Relaxed crystal structures

Mg2ZrCr (C2/m), relaxed in r2SCAN:
{"group": "C2/m", "cell": {"a": 10.467, "b": 4.695, "c": 7.067, "beta": 109.7}, "sites": [["Mg", "4i", 0.2308, 0, 0.3676], ["Mg", "4i", 0.2403, 0, 0.8684], ["Zr", "4i", 0.4975, 0, 0.2674], ["Cr", "2a", 0, 0, 0], ["Cr", "2c", 0, 0, 0.5]]}

Mg2ZrCr (P4/nmm), relaxed in r2SCAN:
{"group": "P4/nmm", "origin": 2, "cell": {"a": 3.094, "c": 34.1}, "sites": [["Cr", "2c", 0.25, 0.25, 0.0223], ["Cr", "2c", 0.25, 0.25, 0.9363], ["Zr", "2c", 0.25, 0.25, 0.1196], ["Zr", "2c", 0.25, 0.25, 0.8129], ["Mg", "2c", 0.25, 0.25, 0.2589], ["Mg", "2c", 0.25, 0.25, 0.6719], ["Mg", "2c", 0.25, 0.25, 0.3968], ["Mg", "2c", 0.25, 0.25, 0.5343]]}

Mg2ZrCr (P4/nmm), relaxed in r2SCAN:
{"group": "P4/nmm", "origin": 2, "cell": {"a": 3.056, "c": 173.729}, "sites": [["Cr", "2c", 0.25, 0.25, 0.0043], ["Cr", "2c", 0.25, 0.25, 0.9872], ["Cr", "2c", 0.25, 0.25, 0.0213], ["Cr", "2c", 0.25, 0.25, 0.9702], ["Cr", "2c", 0.25, 0.25, 0.0383], ["Cr", "2c", 0.25, 0.25, 0.9532], ["Cr", "2c", 0.25, 0.25, 0.0553], ["Cr", "2c", 0.25, 0.25, 0.9362], ["Cr", "2c", 0.25, 0.25, 0.0724], ["Cr", "2c", 0.25, 0.25, 0.9194], ["Zr", "2c", 0.25, 0.25, 0.0917], ["Zr", "2c", 0.25, 0.25, 0.8949], ["Mg", "2c", 0.25, 0.25, 0.1195], ["Mg", "2c", 0.25, 0.25, 0.8666], ["Zr", "2c", 0.25, 0.25, 0.148], ["Zr", "2c", 0.25, 0.25, 0.8389], ["Mg", "2c", 0.25, 0.25, 0.1757], ["Mg", "2c", 0.25, 0.25, 0.8103], ["Zr", "2c", 0.25, 0.25, 0.2042], ["Zr", "2c", 0.25, 0.25, 0.7827], ["Mg", "2c", 0.25, 0.25, 0.2319], ["Mg", "2c", 0.25, 0.25, 0.7541], ["Zr", "2c", 0.25, 0.25, 0.2605], ["Zr", "2c", 0.25, 0.25, 0.7264], ["Mg", "2c", 0.25, 0.25, 0.2882], ["Mg", "2c", 0.25, 0.25, 0.6978], ["Zr", "2c", 0.25, 0.25, 0.3168], ["Zr", "2c", 0.25, 0.25, 0.6701], ["Mg", "2c", 0.25, 0.25, 0.3444], ["Mg", "2c", 0.25, 0.25, 0.642], ["Mg", "2c", 0.25, 0.25, 0.3716], ["Mg", "2c", 0.25, 0.25, 0.6148], ["Mg", "2c", 0.25, 0.25, 0.3987], ["Mg", "2c", 0.25, 0.25, 0.5878], ["Mg", "2c", 0.25, 0.25, 0.4258], ["Mg", "2c", 0.25, 0.25, 0.5607], ["Mg", "2c", 0.25, 0.25, 0.4528], ["Mg", "2c", 0.25, 0.25, 0.5337], ["Mg", "2c", 0.25, 0.25, 0.4798], ["Mg", "2c", 0.25, 0.25, 0.5067]]}

Mg2ZrCr (P21/m), relaxed in r2SCAN:
{"group": "P2_1/m", "cell": {"a": 5.802, "b": 3.083, "c": 37.116, "beta": 89.57}, "sites": [["Cr", "2e", 0.1234, 0.25, 0.0207], ["Cr", "2e", 0.6232, 0.25, 0.021], ["Cr", "2e", 0.365, 0.75, 0.059], ["Cr", "2e", 0.876, 0.75, 0.0586], ["Zr", "2e", 0.1189, 0.25, 0.1145], ["Zr", "2e", 0.6142, 0.75, 0.1248], ["Zr", "2e", 0.4053, 0.25, 0.1893], ["Zr", "2e", 0.9304, 0.75, 0.1886], ["Mg", "2e", 0.1066, 0.25, 0.2599], ["Mg", "2e", 0.6089, 0.75, 0.2597], ["Mg", "2e", 0.42, 0.25, 0.3288], ["Mg", "2e", 0.9194, 0.75, 0.329], ["Mg", "2e", 0.0994, 0.25, 0.3974], ["Mg", "2e", 0.5992, 0.75, 0.3974], ["Mg", "2e", 0.4114, 0.25, 0.4657], ["Mg", "2e", 0.9112, 0.75, 0.4658]]}

ZrCr2 (I41/amd), relaxed in r2SCAN:
{"group": "I4_1/amd", "origin": 2, "cell": {"a": 5.372, "c": 6.942}, "sites": [["Zr", "4a", 0, 0.75, 0.125], ["Cr", "8d", 0, 0, 0.5]]}

Mg2ZrCr (P21/m), relaxed in r2SCAN:
{"group": "P2_1/m", "cell": {"a": 3.228, "b": 4.399, "c": 11.887, "beta": 94.3}, "sites": [["Mg", "2e", 0.124, 0.25, 0.2999], ["Mg", "2e", 0.2996, 0.25, 0.5708], ["Zr", "2e", 0.4567, 0.25, 0.8607], ["Cr", "2e", 0.0172, 0.25, 0.062]]}

Mg2Zr (I4/mmm), relaxed in r2SCAN:
{"group": "I4/mmm", "cell": {"a": 3.196, "c": 40.054}, "sites": [["Zr", "2a", 0, 0, 0], ["Zr", "4e", 0, 0, 0.4441], ["Mg", "4e", 0, 0, 0.114], ["Mg", "4e", 0, 0, 0.3312], ["Mg", "4e", 0, 0, 0.2229]]}

Mg2ZrCr (P4/nmm), no spin, relaxed in r2SCAN:
{"group": "P4/nmm", "origin": 2, "cell": {"a": 2.985, "c": 173.378}, "sites": [["Cr", "2c", 0.25, 0.25, 0.004], ["Cr", "2c", 0.25, 0.25, 0.9881], ["Cr", "2c", 0.25, 0.25, 0.0199], ["Cr", "2c", 0.25, 0.25, 0.9722], ["Cr", "2c", 0.25, 0.25, 0.0357], ["Cr", "2c", 0.25, 0.25, 0.9564], ["Cr", "2c", 0.25, 0.25, 0.0516], ["Cr", "2c", 0.25, 0.25, 0.9408], ["Cr", "2c", 0.25, 0.25, 0.0677], ["Cr", "2c", 0.25, 0.25, 0.9257], ["Mg", "2c", 0.25, 0.25, 0.0849], ["Mg", "2c", 0.25, 0.25, 0.9016], ["Mg", "2c", 0.25, 0.25, 0.1122], ["Zr", "2c", 0.25, 0.25, 0.8733], ["Zr", "2c", 0.25, 0.25, 0.1401], ["Mg", "2c", 0.25, 0.25, 0.8452], ["Mg", "2c", 0.25, 0.25, 0.1688], ["Mg", "2c", 0.25, 0.25, 0.8171], ["Zr", "2c", 0.25, 0.25, 0.1976], ["Zr", "2c", 0.25, 0.25, 0.7891], ["Mg", "2c", 0.25, 0.25, 0.2256], ["Mg", "2c", 0.25, 0.25, 0.7604], ["Mg", "2c", 0.25, 0.25, 0.2535], ["Mg", "2c", 0.25, 0.25, 0.7326], ["Zr", "2c", 0.25, 0.25, 0.2821], ["Zr", "2c", 0.25, 0.25, 0.7045], ["Mg", "2c", 0.25, 0.25, 0.3101], ["Mg", "2c", 0.25, 0.25, 0.6759], ["Mg", "2c", 0.25, 0.25, 0.338], ["Mg", "2c", 0.25, 0.25, 0.6481], ["Zr", "2c", 0.25, 0.25, 0.3666], ["Zr", "2c", 0.25, 0.25, 0.6201], ["Mg", "2c", 0.25, 0.25, 0.3946], ["Mg", "2c", 0.25, 0.25, 0.5914], ["Mg", "2c", 0.25, 0.25, 0.4224], ["Mg", "2c", 0.25, 0.25, 0.5636], ["Zr", "2c", 0.25, 0.25, 0.4511], ["Zr", "2c", 0.25, 0.25, 0.5356], ["Mg", "2c", 0.25, 0.25, 0.4791], ["Mg", "2c", 0.25, 0.25, 0.5069]]}

Mg2ZrCr (P4/nmm), relaxed in r2SCAN:
{"group": "P4/nmm", "origin": 2, "cell": {"a": 3.045, "c": 104.694}, "sites": [["Mg", "2c", 0.25, 0.25, 0.035], ["Mg", "2c", 0.25, 0.25, 0.0805], ["Mg", "2c", 0.25, 0.25, 0.1733], ["Mg", "2c", 0.25, 0.25, 0.2189], ["Mg", "2c", 0.25, 0.25, 0.3117], ["Mg", "2c", 0.25, 0.25, 0.3572], ["Mg", "2c", 0.25, 0.25, 0.6199], ["Mg", "2c", 0.25, 0.25, 0.6655], ["Mg", "2c", 0.25, 0.25, 0.7583], ["Mg", "2c", 0.25, 0.25, 0.8038], ["Mg", "2c", 0.25, 0.25, 0.8966], ["Mg", "2c", 0.25, 0.25, 0.9422], ["Zr", "2c", 0.25, 0.25, 0.1274], ["Zr", "2c", 0.25, 0.25, 0.2657], ["Zr", "2c", 0.25, 0.25, 0.4043], ["Zr", "2c", 0.25, 0.25, 0.7124], ["Zr", "2c", 0.25, 0.25, 0.8507], ["Zr", "2c", 0.25, 0.25, 0.9891], ["Cr", "2c", 0.25, 0.25, 0.4362], ["Cr", "2c", 0.25, 0.25, 0.4646], ["Cr", "2c", 0.25, 0.25, 0.4929], ["Cr", "2c", 0.25, 0.25, 0.5212], ["Cr", "2c", 0.25, 0.25, 0.5494], ["Cr", "2c", 0.25, 0.25, 0.5774]]}

Mg2ZrCr (P4/nmm), relaxed in r2SCAN:
{"group": "P4/nmm", "origin": 2, "cell": {"a": 3.058, "c": 69.399}, "sites": [["Cr", "2c", 0.25, 0.25, 0.0107], ["Cr", "2c", 0.25, 0.25, 0.9682], ["Cr", "2c", 0.25, 0.25, 0.0538], ["Cr", "2c", 0.25, 0.25, 0.9265], ["Mg", "2c", 0.25, 0.25, 0.1019], ["Mg", "2c", 0.25, 0.25, 0.8643], ["Zr", "2c", 0.25, 0.25, 0.1714], ["Zr", "2c", 0.25, 0.25, 0.7957], ["Mg", "2c", 0.25, 0.25, 0.2405], ["Mg", "2c", 0.25, 0.25, 0.7252], ["Mg", "2c", 0.25, 0.25, 0.309], ["Mg", "2c", 0.25, 0.25, 0.6567], ["Zr", "2c", 0.25, 0.25, 0.3795], ["Zr", "2c", 0.25, 0.25, 0.5876], ["Mg", "2c", 0.25, 0.25, 0.4486], ["Mg", "2c", 0.25, 0.25, 0.5171]]}
